Relaxed structures from a DFT study of Co on Si's site in SiC (P63mc)

They can include metastable forms and reference structures, such as a clean host or a free molecule. Learned potentials proposed many of the starting structures, and made any amorphous part.

A periodic cell (C48CoSi47, charge -1, atomic moments summing to 1.7 μB), relaxed in r2SCAN:
96
Lattice="0 0 10.0772 9.2335 5.3309 0 0 10.6619 0" pbc="T T T"
Co 0.001 0.006 0.01
Si 1.525 8.009 0.01
Si 3.063 10.68 0.003
Si 7.685 13.318 0.001
C 1.546 2.67 1.887
C 0.004 5.33 1.885
C 3.084 5.332 1.888
C 6.167 5.323 1.879
C 1.546 7.991 1.898
C 4.622 7.992 1.888
C 7.707 7.986 1.878
C 3.086 10.656 1.895
C 6.16 10.654 1.888
C 4.619 13.323 1.885
C 7.69 13.315 1.891
C 0.032 10.63 1.966
Si 0.016 1.755 2.506
Si 1.543 4.441 2.514
Si 4.623 4.439 2.51
Si 0.001 7.107 2.518
Si 3.08 7.105 2.521
Si 6.165 7.099 2.508
Si 1.546 9.767 2.536
Si 4.619 9.77 2.518
Si 7.7 9.763 2.51
Si 3.077 12.434 2.516
Si 6.155 12.431 2.518
Si 7.713 15.095 2.513
C 0.002 1.779 4.414
C 1.539 4.447 4.409
C 4.613 4.439 4.406
C -0.001 7.11 4.415
C 3.079 7.107 4.417
C 6.156 7.105 4.407
C 1.553 9.765 4.435
C 4.62 9.77 4.414
C 7.697 9.774 4.406
C 3.077 12.437 4.413
C 6.151 12.434 4.413
C 7.689 15.099 4.42
Si 1.538 2.668 5.034
Si 4.614 2.663 5.038
Si 0 5.334 5.036
Si 3.078 5.331 5.037
Si 6.153 5.325 5.033
Si 1.541 7.998 5.049
Si 4.62 7.995 5.039
Si 7.698 7.997 5.029
Si 0.004 10.658 5.036
Si 3.081 10.659 5.047
Si 6.157 10.659 5.037
Si 7.69 13.328 5.039
C 1.536 2.677 6.915
C 4.61 2.667 6.925
C 3.072 5.336 6.923
C 6.142 5.329 6.912
C 9.231 5.339 6.924
C 1.532 8.001 6.936
C 4.612 8 6.927
C 7.693 8.007 6.909
C 3.078 10.667 6.931
C 6.153 10.664 6.923
C 9.23 10.667 6.924
C 7.685 13.327 6.923
Si 7.682 6.227 7.546
Si 1.535 0.904 7.575
Si 3.074 3.56 7.559
Si 6.152 3.557 7.555
Si 1.535 6.227 7.562
Si 4.614 6.222 7.559
Si 3.072 8.893 7.566
Si 6.156 8.886 7.556
Si 9.232 8.888 7.553
Si 4.614 11.552 7.564
Si 7.691 11.553 7.56
Si 9.217 14.227 7.573
C 1.599 0.954 9.437
C 0.005 3.56 9.446
C 6.15 3.551 9.449
C 7.637 6.246 9.387
C 6.152 8.888 9.449
C 3.087 3.579 9.451
C 1.538 6.222 9.454
C 4.609 6.227 9.452
C 3.072 8.894 9.46
C 7.687 11.536 9.453
C 4.625 11.551 9.455
C 9.2 14.151 9.453
Si 1.551 2.673 10.07
Si 4.613 2.669 10.072
Si 3.081 5.343 10.076
Si 6.17 5.335 10.059
Si 4.613 8 10.073
Si 7.704 7.981 10.058
Si 6.154 10.656 10.076
Si 9.231 10.661 10.071

A periodic cell (C48CoSi47, charge -1, atomic moments summing to 3.3 μB), relaxed in r2SCAN:
96
Lattice="0 0 10.0772 9.2335 5.3309 0 0 10.6619 0" pbc="T T T"
Co 0 0.003 0.008
Si 6.149 10.665 -0.001
C 1.535 2.665 1.885
C 4.615 2.664 1.886
C 0 5.331 1.887
C 3.078 5.33 1.888
C 6.155 5.329 1.885
C 1.541 7.993 1.892
C 4.618 7.995 1.885
C 7.697 7.996 1.885
C 3.076 10.659 1.885
C 6.155 10.661 1.889
C 7.691 13.324 1.892
C 9.231 15.972 1.99
Si 3.071 1.774 2.512
Si 1.538 4.439 2.513
Si 4.618 4.442 2.514
Si 7.694 4.441 2.531
Si 3.078 7.107 2.517
Si 6.159 7.105 2.512
Si 9.231 7.088 2.512
Si 1.534 9.773 2.529
Si 4.613 9.773 2.513
Si 7.693 9.77 2.514
Si 6.153 12.438 2.518
Si 9.231 12.44 2.518
C 0 1.78 4.417
C 3.075 1.775 4.409
C 1.538 4.447 4.409
C 4.612 4.439 4.409
C 3.079 7.107 4.413
C 6.157 7.105 4.41
C 1.548 9.765 4.431
C 4.62 9.77 4.409
C 7.695 9.776 4.409
C 6.152 12.437 4.413
C 9.232 12.44 4.416
C 7.683 15.095 4.432
Si 1.536 2.668 5.033
Si 4.613 2.664 5.037
Si 0 5.333 5.038
Si 3.078 5.331 5.036
Si 6.152 5.327 5.039
Si 1.542 7.995 5.046
Si 4.621 7.994 5.036
Si 7.698 7.998 5.034
Si -0.001 10.658 5.04
Si 3.082 10.658 5.037
Si 6.156 10.661 5.036
Si 7.69 13.325 5.047
C 1.541 2.677 6.914
C 4.617 2.667 6.925
C 0 5.335 6.926
C 3.079 5.335 6.922
C 6.149 5.329 6.919
C 1.541 7.995 6.929
C 4.617 7.998 6.924
C 7.695 8.006 6.915
C 0.001 10.661 6.929
C 3.086 10.659 6.917
C 6.154 10.664 6.923
C 7.693 13.324 6.93
Si 1.548 0.897 7.554
Si 0.002 3.555 7.554
Si 3.079 3.558 7.558
Si 6.159 3.557 7.56
Si 1.542 6.22 7.563
Si 4.62 6.221 7.56
Si 7.689 6.226 7.556
Si 0.001 8.883 7.58
Si 3.078 8.888 7.559
Si 6.158 8.887 7.557
Si 7.694 11.549 7.564
Si 4.616 11.552 7.559
C 1.611 0.95 9.405
C 0.002 3.558 9.448
C 7.624 6.285 9.407
C 0.004 8.782 9.438
C 6.143 8.903 9.449
C 3.091 3.571 9.45
C 6.16 3.558 9.454
C 1.551 6.202 9.455
C 4.614 6.226 9.453
C 3.077 8.889 9.452
C 7.687 11.533 9.456
C 4.62 11.555 9.452
Si 1.548 2.669 10.067
Si 4.619 2.67 10.072
Si 0.001 5.33 10.073
Si 3.088 5.334 10.076
Si 6.174 5.343 10.067
Si 1.539 7.988 10.075
Si 4.614 8.002 10.071
Si 7.687 8.003 10.068
Si 3.061 10.674 10.068
Si 7.7 13.321 10.075

A periodic cell (C48CoSi47, charge +1), relaxed in r2SCAN:
96
Lattice="0 0 10.0772 9.2335 5.3309 0 0 10.6619 0" pbc="T T T"
Si 1.52 2.687 0.019
Si 4.608 2.668 0.008
Si 3.08 5.339 0.008
Si 6.153 5.319 0.018
Co 9.224 5.333 0.005
Si 0.001 5.353 0.007
Si 1.566 8.012 0.019
Si 4.629 7.997 0.007
Si 7.714 8.023 0.018
Si 3.083 10.646 0.019
Si 6.159 10.671 0.008
Si 7.676 13.344 0.018
C 0 0.009 1.874
C 1.542 2.679 1.895
C 4.616 2.674 1.893
C 0.001 5.34 1.893
C 3.079 5.339 1.892
C 6.148 5.34 1.895
C 1.543 7.999 1.896
C 4.618 8.005 1.892
C 7.691 8.011 1.895
C 3.085 10.67 1.895
C 6.156 10.671 1.892
C 7.692 13.329 1.896
Si 3.079 1.786 2.526
Si 4.609 4.448 2.529
Si 7.671 4.438 2.509
Si 1.54 4.457 2.529
Si -0.001 7.113 2.526
Si 3.083 7.111 2.529
Si 6.152 7.118 2.526
Si 9.232 7.14 2.509
Si 1.559 9.769 2.509
Si 4.622 9.78 2.529
Si 7.692 9.789 2.529
Si 6.149 12.443 2.529
C 0 1.783 4.406
C 3.078 1.785 4.418
C 4.616 4.45 4.421
C 1.54 4.451 4.421
C 7.696 4.451 4.405
C 0 7.115 4.418
C 3.078 7.115 4.421
C 6.155 7.117 4.417
C 1.537 9.782 4.406
C 4.617 9.782 4.421
C 7.693 9.783 4.421
C 6.155 12.446 4.421
Si 0 0.008 5.018
Si 1.541 2.673 5.037
Si 4.618 2.674 5.044
Si 0.001 5.338 5.043
Si 3.079 5.339 5.046
Si 6.156 5.341 5.036
Si 1.539 8.003 5.037
Si 4.617 8.005 5.044
Si 7.694 8.005 5.036
Si 3.078 10.671 5.037
Si 6.156 10.67 5.046
Si 7.696 13.334 5.037
C 1.535 2.671 6.931
C 4.616 2.672 6.931
C 0.001 5.341 6.93
C 3.078 5.338 6.935
C 6.159 5.337 6.931
C 9.232 5.339 6.907
C 1.54 8.008 6.931
C 4.619 8.003 6.931
C 7.699 8.004 6.93
C 3.074 10.668 6.931
C 6.156 10.67 6.935
C 7.695 13.339 6.931
Si 1.529 0.89 7.542
Si 7.703 6.225 7.541
Si 0.002 8.903 7.542
Si 0.001 3.567 7.559
Si 3.077 3.56 7.558
Si 6.154 3.56 7.559
Si 1.54 6.23 7.559
Si 4.62 6.227 7.559
Si 3.083 8.891 7.559
Si 6.158 8.892 7.558
Si 4.615 11.557 7.558
Si 7.697 11.56 7.56
C 1.518 0.882 9.462
C 0.002 3.577 9.455
C 3.068 3.552 9.454
C 6.146 3.557 9.456
C 1.54 6.239 9.454
C 4.625 6.225 9.455
C 7.706 6.226 9.459
C 0.004 8.905 9.459
C 3.092 8.887 9.454
C 6.165 8.888 9.454
C 4.604 11.553 9.454
C 7.697 11.568 9.456

A periodic cell (C48CoSi47, charge +1, atomic moments summing to 1.8 μB), relaxed in r2SCAN:
96
Lattice="0 0 10.0772 9.2335 5.3309 0 0 10.6619 0" pbc="T T T"
Si 1.556 2.704 0.007
Si 4.608 2.665 0.003
Si 0 5.343 0.004
Si 3.089 5.345 0.006
Si 6.146 5.31 0.013
Si 1.565 8.002 0.016
Si 4.627 7.994 0.002
Si 7.718 8.013 0.015
Si 3.089 10.659 0.007
Si 6.158 10.652 0.006
Si 7.656 13.304 0.015
C 1.543 2.675 1.887
C 4.612 2.664 1.889
C 3.076 5.333 1.889
C 6.143 5.328 1.89
C 1.544 7.99 1.891
C 4.619 7.995 1.888
C 7.693 8.002 1.889
C 3.086 10.664 1.886
C 6.154 10.659 1.89
C 9.232 10.667 1.889
C 7.683 13.317 1.894
C 9.227 15.971 1.893
Si 0.002 1.803 2.494
Si 3.077 1.779 2.522
Si 4.605 4.438 2.525
Si 7.66 4.425 2.509
Si 1.536 4.451 2.523
Si 3.085 7.102 2.527
Si 6.153 7.106 2.52
Si 1.57 9.758 2.506
Si 4.62 9.769 2.523
Si 7.692 9.781 2.525
Si 6.143 12.431 2.528
Si 9.229 12.439 2.524
C 0.001 1.769 4.395
C 3.077 1.776 4.413
C 1.537 4.445 4.414
C 4.612 4.44 4.416
C 7.693 4.441 4.409
C 3.077 7.107 4.419
C 6.153 7.106 4.412
C 1.537 9.774 4.405
C 4.617 9.772 4.414
C 7.693 9.775 4.417
C 6.152 12.438 4.42
C 9.231 12.439 4.417
Si 1.543 2.667 5.028
Si 4.614 2.665 5.042
Si 0 5.33 5.041
Si 3.076 5.33 5.041
Si 6.149 5.331 5.032
Si 1.537 7.994 5.034
Si 4.616 7.997 5.039
Si 7.691 7.996 5.025
Si 0.001 10.658 5.022
Si 3.083 10.664 5.032
Si 6.154 10.66 5.042
Si 7.693 13.323 5.037
C 1.536 2.67 6.92
C 4.611 2.664 6.929
C -0.001 5.334 6.928
C 3.077 5.335 6.927
C 6.154 5.326 6.923
C 1.536 8.004 6.934
C 4.618 7.996 6.926
C 7.699 7.994 6.922
C 0.006 10.663 6.919
C 3.077 10.659 6.923
C 6.154 10.661 6.928
C 7.691 13.33 6.933
Si 1.548 0.896 7.543
Si 7.695 6.212 7.529
Si 9.227 14.222 7.547
Si 0.003 3.558 7.554
Si 3.077 3.56 7.556
Si 6.147 3.551 7.555
Si 1.539 6.222 7.555
Si 4.617 6.222 7.554
Si 3.083 8.887 7.556
Si 6.158 8.882 7.551
Si 4.616 11.55 7.556
Si 7.693 11.546 7.558
C 1.596 0.958 9.441
C 7.662 6.225 9.44
C 6.165 8.874 9.447
C 6.144 3.548 9.451
C 0.009 3.565 9.45
C 3.086 3.579 9.451
C 1.539 6.232 9.451
C 4.626 6.224 9.45
C 3.087 8.89 9.452
C 4.617 11.547 9.452
C 7.686 11.537 9.453
C 9.194 14.151 9.47
Co 0.041 10.661 10.036

A periodic cell (C48CoSi47, charge -3, atomic moments summing to 1.9 μB), relaxed in r2SCAN:
96
Lattice="0 0 10.0772 9.2335 5.3309 0 0 10.6619 0" pbc="T T T"
Co 0 -0.001 0.02
C 1.538 2.67 1.889
C 4.615 2.665 1.886
C 0.002 5.333 1.886
C 3.078 5.332 1.89
C 6.155 5.332 1.887
C 1.543 7.998 1.887
C 4.62 7.997 1.886
C 7.698 8 1.886
C 3.081 10.659 1.889
C 6.156 10.662 1.89
C 7.694 13.327 1.888
C 0.013 0.007 2.034
Si 0.001 1.746 2.52
Si 3.067 1.771 2.512
Si 1.538 4.436 2.506
Si 4.622 4.448 2.509
Si 7.729 4.463 2.484
Si 3.076 7.109 2.508
Si 6.162 7.101 2.509
Si 1.513 9.79 2.522
Si 4.611 9.776 2.506
Si 7.694 9.771 2.508
Si 6.163 12.442 2.509
Si 9.23 12.449 2.51
C 3.07 1.773 4.414
C 1.536 4.448 4.409
C 4.606 4.436 4.407
C 7.673 4.43 4.421
C 3.083 7.104 4.408
C 6.158 7.105 4.412
C 9.231 7.127 4.435
C 1.553 9.762 4.436
C 4.619 9.768 4.409
C 7.693 9.781 4.408
C 6.145 12.434 4.407
C 9.232 12.443 4.413
Si 1.53 2.67 5.044
Si 4.61 2.662 5.037
Si 3.077 5.33 5.036
Si 6.155 5.32 5.038
Si 9.227 5.328 5.033
Si 1.546 7.998 5.043
Si 4.622 7.992 5.038
Si 7.7 8.002 5.042
Si 3.077 10.652 5.045
Si 6.154 10.662 5.036
Si 9.232 10.669 5.039
Si 7.684 13.333 5.038
C 1.539 2.676 6.921
C 4.615 2.664 6.923
C 0 5.335 6.926
C 3.079 5.33 6.923
C 6.146 5.327 6.914
C 9.231 5.33 6.922
C 1.549 7.988 6.917
C 4.62 7.995 6.926
C 7.693 8.009 6.916
C 3.086 10.657 6.921
C 6.155 10.663 6.922
C 7.686 13.32 6.914
Si 1.543 0.891 7.584
Si 3.076 3.552 7.569
Si 6.16 3.556 7.559
Si 1.541 6.222 7.568
Si 4.622 6.217 7.573
Si 7.687 6.224 7.579
Si 0 8.876 7.58
Si 3.075 8.884 7.562
Si 6.159 8.886 7.568
Si 9.232 8.883 7.562
Si 4.614 11.549 7.569
Si 7.695 11.555 7.573
C 1.651 0.954 9.406
C 6.157 3.554 9.448
C 7.586 6.287 9.398
C 0.005 8.757 9.399
C 3.088 3.57 9.458
C 1.549 6.195 9.456
C 4.6 6.219 9.461
C 3.077 8.883 9.453
C 6.14 8.906 9.455
C 9.232 8.885 9.453
C 7.685 11.537 9.461
C 4.636 11.551 9.457
Si 1.541 2.642 10.065
Si 4.623 2.669 10.067
Si 3.08 5.331 10.075
Si 6.202 5.343 10.066
Si 1.513 8 10.061
Si 4.612 7.996 10.068
Si 7.685 7.971 10.06
Si 3.06 10.677 10.065
Si 6.157 10.664 10.075
Si 9.23 10.659 10.068
Si 7.728 13.362 10.066

A periodic cell (C48CoSi47, charge -2, atomic moments summing to 2.5 μB), relaxed in r2SCAN:
96
Lattice="0 0 10.0772 9.2335 5.3309 0 0 10.6619 0" pbc="T T T"
Co 0.001 0.001 0.019
C 1.536 2.665 1.887
C 4.617 2.665 1.886
C 0 5.331 1.886
C 3.078 5.331 1.889
C 6.157 5.33 1.887
C 1.54 7.998 1.885
C 4.616 7.997 1.885
C 7.697 7.997 1.886
C 3.076 10.66 1.886
C 6.155 10.661 1.889
C 7.694 13.33 1.886
C 0 0 2.017
Si 3.071 1.773 2.51
Si 1.538 4.436 2.511
Si 4.621 4.444 2.51
Si 7.713 4.453 2.524
Si 3.072 7.11 2.511
Si 6.16 7.105 2.511
Si 9.232 7.085 2.523
Si 1.518 9.783 2.524
Si 4.61 9.775 2.511
Si 7.694 9.768 2.511
Si 6.16 12.441 2.511
Si 9.232 12.445 2.51
C 3.075 1.776 4.411
C 1.538 4.447 4.408
C 4.613 4.44 4.408
C 7.681 4.435 4.433
C 0 7.11 4.41
C 3.081 7.105 4.409
C 6.157 7.107 4.411
C 9.232 7.123 4.432
C 1.551 9.765 4.432
C 4.619 9.771 4.408
C 7.694 9.779 4.408
C 6.151 12.437 4.408
Si 0 0 5.043
Si 1.535 2.669 5.042
Si 4.613 2.664 5.037
Si 0 5.335 5.037
Si 3.078 5.33 5.035
Si 6.154 5.326 5.042
Si 1.544 7.998 5.042
Si 4.62 7.995 5.037
Si 7.698 8.001 5.042
Si 3.079 10.657 5.042
Si 6.155 10.662 5.035
Si 7.69 13.329 5.041
C -0.001 0.001 6.929
C 1.541 2.675 6.918
C 4.618 2.666 6.925
C 0 5.33 6.924
C 3.078 5.331 6.921
C 6.146 5.329 6.919
C 1.545 7.989 6.918
C 4.616 7.997 6.925
C 7.691 8.007 6.919
C 3.087 10.66 6.918
C 6.156 10.663 6.921
C 7.689 13.321 6.918
Si 1.546 0.892 7.578
Si 0.001 3.549 7.56
Si 3.078 3.554 7.563
Si 6.162 3.557 7.56
Si 1.54 6.22 7.564
Si 4.618 6.22 7.564
Si 7.689 6.224 7.578
Si 0.002 8.878 7.578
Si 3.074 8.888 7.56
Si 6.157 8.886 7.564
Si 4.618 11.55 7.564
Si 7.696 11.552 7.564
C 1.639 0.947 9.41
C 7.596 6.278 9.409
C 0.001 8.771 9.41
C 0.001 3.55 9.453
C 3.094 3.57 9.454
C 6.163 3.558 9.453
C 1.548 6.198 9.454
C 4.596 6.225 9.454
C 3.075 8.888 9.452
C 6.141 8.903 9.454
C 7.69 11.53 9.454
C 4.64 11.555 9.454
Si 1.549 2.647 10.063
Si 4.625 2.67 10.069
Si 0.001 5.323 10.069
Si 3.078 5.331 10.075
Si 6.168 5.35 10.063
Si 1.518 7.997 10.062
Si 4.609 8.001 10.069
Si 7.685 7.978 10.063
Si 3.067 10.681 10.062
Si 6.157 10.662 10.075
Si 7.717 13.329 10.063

A periodic cell (C48CoSi47, atomic moments summing to 0.8 μB), relaxed in r2SCAN:
96
Lattice="0 0 10.0772 9.2335 5.3309 0 0 10.6619 0" pbc="T T T"
Si 1.553 2.679 0.003
Si -0.001 5.333 -0.001
Si 3.08 5.342 0.002
Si 6.146 5.317 0.004
Si 1.542 8.01 0.008
Si 4.618 7.995 0
Si 7.711 7.993 0.006
Si 3.091 10.668 0.005
Si 6.163 10.655 0.002
Si 7.676 13.319 0.004
C 0 0 1.886
C 1.545 2.675 1.888
C 4.616 2.666 1.888
C 0.001 5.332 1.888
C 3.078 5.337 1.889
C 6.148 5.328 1.888
C 1.54 7.997 1.891
C 4.618 7.997 1.889
C 7.697 7.998 1.889
C 3.088 10.663 1.889
C 6.158 10.659 1.889
C 7.688 13.32 1.889
Si 0.007 1.786 2.502
Si 3.078 1.778 2.517
Si 1.54 4.447 2.52
Si 4.611 4.441 2.52
Si 7.685 4.436 2.502
Si 3.079 7.109 2.522
Si 6.155 7.106 2.516
Si 1.55 9.774 2.505
Si 4.62 9.773 2.521
Si 7.695 9.774 2.52
Si 6.15 12.435 2.52
Si 9.23 12.439 2.518
C 0.001 1.774 4.406
C 3.077 1.777 4.411
C 1.538 4.444 4.413
C 4.612 4.442 4.414
C 7.693 4.442 4.409
C 3.075 7.11 4.416
C 6.152 7.107 4.411
C 1.536 9.776 4.408
C 4.617 9.773 4.415
C 7.694 9.771 4.415
C 6.152 12.436 4.414
C 9.231 12.438 4.413
Si 0 0.001 5.033
Si 1.539 2.665 5.034
Si 4.615 2.665 5.039
Si -0.001 5.33 5.039
Si 3.075 5.333 5.039
Si 6.153 5.33 5.034
Si 1.534 7.999 5.036
Si 4.615 7.997 5.04
Si 7.695 7.992 5.035
Si 3.078 10.664 5.035
Si 6.156 10.66 5.039
Si 7.692 13.326 5.035
C 0.004 0.002 6.925
C 1.538 2.669 6.922
C 4.613 2.663 6.926
C 3.075 5.333 6.925
C 6.151 5.327 6.923
C 1.535 8 6.929
C 4.614 7.996 6.927
C 7.696 7.993 6.927
C 3.079 10.66 6.924
C 6.156 10.659 6.926
C 9.232 10.661 6.926
C 7.688 13.326 6.923
Si 1.545 0.894 7.563
Si 0.002 3.553 7.559
Si 3.077 3.557 7.559
Si 6.151 3.551 7.558
Si 1.536 6.223 7.558
Si 4.614 6.22 7.558
Si 7.694 6.21 7.552
Si 3.077 8.887 7.561
Si 6.157 8.881 7.557
Si 4.619 11.548 7.56
Si 7.694 11.548 7.559
Si 9.223 14.219 7.555
C 7.657 6.207 9.449
C 1.606 0.934 9.451
C 0.008 3.556 9.454
C 3.085 3.573 9.452
C 1.536 6.229 9.452
C 4.614 6.224 9.452
C 3.081 8.891 9.455
C 6.161 8.876 9.451
C 4.631 11.546 9.453
C 7.693 11.541 9.452
C 6.147 14.209 9.452
C 9.198 14.18 9.451
Co 0.028 10.672 10.042
Si 4.613 2.664 10.076

A periodic cell (C48CoSi47, atomic moments summing to 2.5 μB), relaxed in r2SCAN:
96
Lattice="0 0 10.0772 9.2335 5.3309 0 0 10.6619 0" pbc="T T T"
Co 0.019 0.012 0.018
Si 3.083 5.337 0.003
Si 1.548 8.006 0.016
Si 4.62 7.997 0.002
Si 3.08 10.668 0.007
Si 6.162 10.66 0.003
Si 7.683 13.324 0.006
C 1.544 2.667 1.885
C 0.003 5.329 1.886
C 3.082 5.332 1.888
C 6.161 5.324 1.886
C 1.542 7.996 1.897
C 4.621 7.993 1.89
C 7.703 7.989 1.886
C 3.08 10.658 1.892
C 6.158 10.655 1.888
C 4.618 13.323 1.886
C 7.691 13.317 1.889
C 0 10.639 1.962
Si 0.012 1.774 2.516
Si 1.542 4.442 2.517
Si 4.617 4.438 2.518
Si -0.001 7.105 2.521
Si 3.08 7.106 2.523
Si 6.16 7.101 2.517
Si 1.544 9.771 2.528
Si 4.618 9.771 2.519
Si 7.698 9.77 2.517
Si 3.078 12.436 2.517
Si 6.153 12.432 2.52
Si 7.691 15.088 2.528
C 3.075 1.776 4.41
C 1.537 4.447 4.409
C 4.611 4.44 4.411
C 7.684 4.437 4.426
C 3.077 7.108 4.418
C 6.154 7.106 4.412
C 9.232 7.111 4.416
C 1.544 9.771 4.423
C 4.618 9.771 4.413
C 7.695 9.773 4.411
C 6.15 12.435 4.412
C 9.231 12.441 4.415
Si 1.539 2.67 5.03
Si 4.613 2.663 5.036
Si 0 5.333 5.036
Si 3.075 5.332 5.037
Si 6.149 5.328 5.037
Si 9.232 5.329 5.03
Si 1.537 7.999 5.041
Si 4.616 7.996 5.039
Si 7.694 7.997 5.034
Si 3.08 10.661 5.036
Si 6.155 10.66 5.037
Si 7.688 13.324 5.037
C 1.535 2.678 6.912
C 4.611 2.666 6.924
C 3.073 5.335 6.925
C 6.145 5.33 6.922
C 9.231 5.34 6.919
C 1.534 8.002 6.932
C 4.614 7.999 6.927
C 7.694 8 6.921
C 3.082 10.663 6.922
C 6.156 10.663 6.925
C 9.231 10.667 6.924
C 7.684 13.327 6.922
Si 1.541 0.903 7.543
Si 7.686 6.22 7.543
Si 9.217 14.226 7.546
Si 0.001 3.559 7.551
Si 3.075 3.558 7.553
Si 6.15 3.554 7.553
Si 1.535 6.227 7.557
Si 4.612 6.223 7.557
Si 3.076 8.891 7.559
Si 6.155 8.886 7.554
Si 4.616 11.551 7.556
Si 7.693 11.553 7.556
C 1.595 0.932 9.413
C 0.011 3.559 9.446
C 3.082 3.565 9.449
C 7.651 6.234 9.414
C 6.16 8.883 9.449
C 6.152 14.21 9.448
C 9.216 14.17 9.438
C 1.539 6.227 9.452
C 4.615 6.224 9.452
C 3.081 8.892 9.454
C 4.624 11.549 9.45
C 7.697 11.546 9.451
Si 1.548 2.671 10.076
Si 4.614 2.665 10.076
Si 0.002 5.333 10.076
Si 6.157 5.317 10.076
Si 7.715 8 10.076

A periodic cell (C48CoSi47, charge -1, atomic moments summing to 1.7 μB), relaxed in r2SCAN:
96
Lattice="0 0 10.0772 9.2335 5.3309 0 0 10.6619 0" pbc="T T T"
Si 1.545 2.676 0.017
Si 4.617 2.669 0.002
Si 0.002 5.325 0.002
Si 3.081 5.333 0.002
Si 9.223 5.336 0.004
Si 1.536 7.999 0.001
Si 4.616 8.001 -0.001
Si 3.069 10.669 0.004
Si 7.695 13.324 0.003
C 7.643 7.994 1.839
C 1.6 2.719 1.864
C 0.005 5.33 1.888
C 3.083 5.35 1.888
C 6.145 5.323 1.885
C 1.534 8.001 1.888
C 4.608 8.003 1.886
C 3.071 10.669 1.891
C 6.154 10.654 1.886
C 4.626 13.323 1.888
C 7.688 13.312 1.888
C 9.189 15.942 1.863
Co 0.005 1.781 2.519
Si 3.064 1.794 2.519
Si 1.55 4.437 2.517
Si 4.611 4.441 2.516
Si 7.683 4.437 2.519
Si 3.078 7.116 2.519
Si 6.158 7.1 2.512
Si 1.521 9.791 2.525
Si 4.609 9.774 2.517
Si 7.707 9.754 2.515
Si 6.156 12.431 2.518
Si 9.229 12.436 2.517
C 3.08 1.778 4.416
C 1.542 4.442 4.416
C 4.614 4.439 4.412
C 0 7.105 4.413
C 3.078 7.109 4.413
C 6.156 7.105 4.41
C 1.535 9.773 4.418
C 4.615 9.773 4.413
C 7.697 9.765 4.411
C 6.158 12.434 4.412
C 7.692 15.099 4.415
C 0.011 1.766 4.502
Si 1.528 2.655 5.042
Si 0.003 5.324 5.034
Si 3.076 5.33 5.034
Si 6.157 5.33 5.032
Si 9.231 5.344 5.046
Si 1.54 7.998 5.035
Si 4.621 7.995 5.033
Si 7.714 7.978 5.035
Si 3.074 10.665 5.037
Si 6.16 10.656 5.032
Si 4.617 13.323 5.034
Si 7.696 13.327 5.036
C 1.552 2.671 6.939
C 0.002 5.329 6.924
C 3.081 5.333 6.923
C 6.154 5.329 6.921
C 1.54 7.994 6.925
C 4.615 7.998 6.922
C 7.689 7.998 6.934
C 0 10.649 6.942
C 3.077 10.664 6.927
C 6.156 10.662 6.921
C 4.622 13.327 6.923
C 7.697 13.323 6.925
Si 1.536 0.892 7.564
Si 0.004 3.55 7.559
Si 3.085 3.557 7.559
Si 1.542 6.218 7.556
Si 4.619 6.221 7.554
Si 7.695 6.217 7.555
Si 0.002 8.881 7.561
Si 3.077 8.887 7.556
Si 6.155 8.886 7.553
Si 7.697 11.547 7.555
Si 4.618 11.551 7.556
Si 6.16 14.214 7.555
C 0.003 3.554 9.449
C 3.093 3.564 9.442
C 4.619 6.225 9.449
C 7.689 6.218 9.442
C 0 8.876 9.449
C 6.146 8.892 9.439
C 1.535 0.895 9.458
C 1.541 6.22 9.452
C 3.076 8.89 9.452
C 7.696 11.547 9.451
C 4.616 11.553 9.452
C 6.16 14.215 9.45
Si 6.155 5.332 10.076
Si 7.692 7.993 10.067
Si 6.154 10.659 10.075

A periodic cell (C48CoSi47, charge -1, atomic moments summing to 3.2 μB), relaxed in r2SCAN:
96
Lattice="0 0 10.0772 9.2335 5.3309 0 0 10.6619 0" pbc="T T T"
Si 0.001 5.325 0.003
Si 6.163 5.335 0.004
Si 1.54 7.99 0.003
Si 4.616 8.001 0.003
Si 7.691 8 0.015
Si 0.002 10.657 0.015
Si 3.074 10.665 0.003
Si 6.151 10.665 0.003
Si 7.699 13.324 0.003
C 1.608 2.706 1.841
C 4.624 2.67 1.885
C 0 5.327 1.888
C 3.086 5.336 1.885
C 6.161 5.333 1.889
C 1.548 7.973 1.888
C 4.604 8.001 1.889
C 7.618 8.058 1.866
C 0.015 10.565 1.867
C 3.074 10.664 1.888
C 6.14 10.681 1.888
C 7.693 13.314 1.889
Si 3.067 1.787 2.511
Si 1.543 4.429 2.511
Si 4.62 4.444 2.513
Si 0.001 7.101 2.515
Si 3.081 7.102 2.517
Si 6.161 7.118 2.512
Co 9.228 7.105 2.52
Si 1.539 9.758 2.518
Si 4.611 9.778 2.515
Si 7.681 9.78 2.517
Si 6.152 12.445 2.516
Si 7.706 15.104 2.513
C 3.074 1.777 4.41
C 1.537 4.439 4.41
C 4.615 4.441 4.411
C -0.001 7.104 4.413
C 3.076 7.106 4.412
C 6.148 7.108 4.411
C 1.534 9.77 4.417
C 4.613 9.774 4.413
C 7.689 9.771 4.417
C 6.153 12.439 4.412
C 7.691 15.098 4.412
C 9.221 7.1 4.507
Si 1.524 2.656 5.034
Si 4.612 2.663 5.031
Si 3.074 5.327 5.031
Si 6.157 5.332 5.033
Si 9.226 5.334 5.045
Si 1.538 7.995 5.035
Si 4.614 7.997 5.034
Si 7.694 7.988 5.044
Si 3.072 10.664 5.034
Si 6.154 10.662 5.035
Si 9.232 10.655 5.034
Si 7.694 13.325 5.034
C 1.546 2.669 6.933
C -0.001 5.329 6.924
C 3.081 5.333 6.919
C 6.158 5.332 6.924
C 1.54 7.992 6.924
C 4.615 7.998 6.923
C 7.684 8.001 6.941
C 0 10.65 6.942
C 3.077 10.662 6.925
C 6.153 10.665 6.924
C 4.622 13.328 6.919
C 7.696 13.324 6.923
Si 1.538 0.889 7.561
Si 0.001 3.551 7.561
Si 3.084 3.556 7.55
Si 1.541 6.215 7.555
Si 4.619 6.221 7.555
Si 7.697 6.221 7.565
Si 0.003 8.878 7.561
Si 3.077 8.885 7.557
Si 6.151 8.89 7.561
Si 7.695 11.548 7.557
Si 4.615 11.553 7.555
Si 6.16 14.216 7.555
C 3.095 3.564 9.433
C 1.542 6.214 9.45
C 0.004 8.874 9.448
C 6.148 8.894 9.447
C 4.614 11.555 9.45
C 1.539 0.889 9.453
C 0.001 3.554 9.452
C 4.623 6.224 9.45
C 7.7 6.222 9.457
C 3.076 8.886 9.451
C 7.695 11.548 9.451
C 6.164 14.219 9.451
Si 1.55 2.672 10.073
Si 4.62 2.671 10.076
Si 3.084 5.33 10.076
